Relaxed point defects in CdSiCu2Te4 (I-42m)

Each is one defect in a periodic cell, named by the atoms that it adds and removes. Nearby atoms may have rearranged, and its site needn't be the most stable one. Unless it was free, the lattice is the bulk crystal's, which may come from another functional.

One interstitial H atom (Cd6Cu12HSi6Te24, charge +1), loosely relaxed in HSE06:
49
Lattice="3.0582 -9.1746 -5.892 3.0582 9.1746 -5.892 9.1746 -3.0582 5.892" pbc="T T T"
Cu 6.12 -3.069 -8.851
Cu 9.213 -0.025 -8.718
Cu 5.782 3.275 -8.483
Te 4.716 -4.736 -7.481
Te 7.494 -1.416 -7.446
Te 4.66 1.303 -7.435
Si 6.234 -6.066 -5.999
Cd 9.194 -3.057 -5.886
Cd 3.095 -3.025 -5.913
Si 6.134 -0.007 -5.863
Si 12.228 -0.006 -5.874
Si 6.11 6.13 -5.862
Cd 9.202 3.05 -5.842
Te 4.888 -7.683 -4.523
Te 7.52 -4.724 -4.311
Te 13.608 -4.75 -4.302
Te 4.727 -1.404 -4.311
Te 10.825 -1.387 -4.312
Te 7.534 1.398 -4.311
Te 4.718 4.713 -4.322
H 4.015 -6.435 -3.764
Cu 9.181 -6.135 -2.973
Cu 6.111 -3.068 -2.953
Cu 12.173 -3.099 -2.983
Cu 3.052 -0.006 -2.977
Cu 6.14 3.067 -2.966
Cu 9.151 6.115 -2.952
Cu 9.164 -0.006 -2.931
Cu 12.231 3.062 -2.939
Te 10.54 -10.547 -1.596
Te 10.549 -4.482 -1.569
Te 1.68 -1.669 -1.579
Te 7.78 -1.69 -1.577
Te 4.497 1.632 -1.621
Te 10.574 1.655 -1.578
Te 7.778 4.45 -1.566
Te 7.801 -7.758 -1.543
Te 4.483 -4.44 -1.512
Cd 12.076 6.011 -0.117
Si 9.176 -3.072 0.003
Cd 6.148 -0.02 -0.007
Cd 12.222 -0.002 0.006
Si 9.171 3.037 -0.012
Te 10.579 -7.731 1.532
Te 7.778 -4.442 1.592
Te 10.571 -1.665 1.57
Te 4.451 -1.63 1.584
Te 7.779 1.649 1.562
Cu 9.174 -0.012 2.923

One interstitial H atom (Cd6Cu12HSi6Te24, atomic moments summing to 0.5 μB), loosely relaxed in HSE06:
49
Lattice="3.0582 -9.1746 -5.892 3.0582 9.1746 -5.892 9.1746 -3.0582 5.892" pbc="T T T"
Cu 6.1 -3.061 -8.856
Cu 9.239 -0.07 -8.693
Cu 5.903 3.203 -8.639
Te 4.691 -4.693 -7.471
Te 7.5 -1.438 -7.431
Te 4.684 1.342 -7.442
Si 6.164 -6.081 -5.94
Cd 9.194 -3.068 -5.876
Cd 3.088 -3.025 -5.892
Si 6.133 -0.006 -5.877
Si 12.224 0.007 -5.884
Cd 3.071 3.059 -5.879
Te 4.971 -7.89 -4.609
Te 7.532 -4.696 -4.309
Te 13.602 -4.737 -4.325
Te 4.73 -1.384 -4.3
Te 10.831 -1.387 -4.318
Te 7.532 1.404 -4.32
Te 4.725 4.722 -4.31
H 4.076 -6.517 -3.783
Cu 9.175 -6.109 -2.956
Cu 12.199 -3.081 -2.961
Cu 3.043 0 -2.951
Cu 6.12 -3.058 -2.938
Cu 9.161 -0.01 -2.94
Cu 6.127 3.057 -2.949
Cu 12.2 3.058 -2.939
Cu 9.175 6.094 -2.933
Te 10.539 -10.533 -1.603
Te 10.56 -4.46 -1.552
Te 1.658 -1.679 -1.585
Te 10.566 1.639 -1.559
Te 4.467 1.663 -1.602
Te 7.776 4.441 -1.557
Te 7.786 -7.747 -1.544
Te 4.444 -4.432 -1.549
Te 7.76 -1.656 -1.544
Cd 12.091 6.045 -0.11
Cd 6.11 -6.088 0.012
Si 3.061 -3.033 0.028
Si 9.177 -3.045 0.002
Cd 6.082 0.013 -0.005
Si 9.159 3.028 -0.002
Te 10.549 -7.726 1.549
Te 7.778 -4.434 1.575
Te 4.487 -1.656 1.604
Te 10.571 -1.65 1.576
Te 7.75 1.651 1.562
Cu 9.177 0.014 2.931

One interstitial H atom (Cd6Cu12HSi6Te24, charge -1), loosely relaxed in HSE06:
49
Lattice="3.0582 -9.1746 -5.892 3.0582 9.1746 -5.892 9.1746 -3.0582 5.892" pbc="T T T"
Cu 6.066 -3.035 -8.751
Te 7.538 -1.374 -7.467
Te 4.704 -4.76 -7.433
Te 4.754 1.444 -7.443
H 4.74 4.716 -7.096
Si 5.647 5.603 -6.294
Si 6.143 -6.155 -5.895
Cd 3.065 -3.067 -5.86
Cd 9.21 -3.056 -5.929
Si 6.147 0.018 -5.899
Cd 3.098 3.076 -5.793
Te 4.774 -7.593 -4.351
Te 7.547 -4.72 -4.347
Te 13.645 -4.709 -4.31
Te 4.754 -1.388 -4.329
Te 10.857 -1.387 -4.336
Te 7.551 1.415 -4.318
Te 4.691 4.686 -4.133
Cu 6.222 -9.299 -3.046
Cu 3.153 -6.154 -3.022
Cu 9.187 -6.133 -2.958
Cu 6.202 -3.016 -2.953
Cu 3.115 0.038 -2.962
Cu 12.265 -3.028 -2.921
Cu 9.239 0.044 -2.94
Cu 6.176 3.034 -2.863
Te 4.566 -4.509 -1.668
Te 1.633 -1.602 -1.657
Te 10.558 -10.615 -1.589
Te 7.787 -7.828 -1.607
Te 10.599 -4.469 -1.58
Te 7.828 -1.613 -1.56
Te 7.85 4.467 -1.571
Te 4.521 1.625 -1.52
Te 10.644 1.683 -1.541
Cd 6.14 -6.154 -0.061
Si 9.208 -9.182 -0.026
Si 9.183 -3.074 -0.028
Si 9.202 3.046 0.004
Cd 6.041 -0.158 0.146
Te 4.285 -1.873 1.383
Te 7.728 -4.436 1.503
Te 7.785 1.635 1.548
Te 10.577 -7.795 1.592
Te 10.567 -1.685 1.566
Cu 6.041 -2.99 2.824
Cu 9.156 -6.046 2.873
Cu 9.163 -0.025 2.944
Cd 9.177 -3.08 5.859
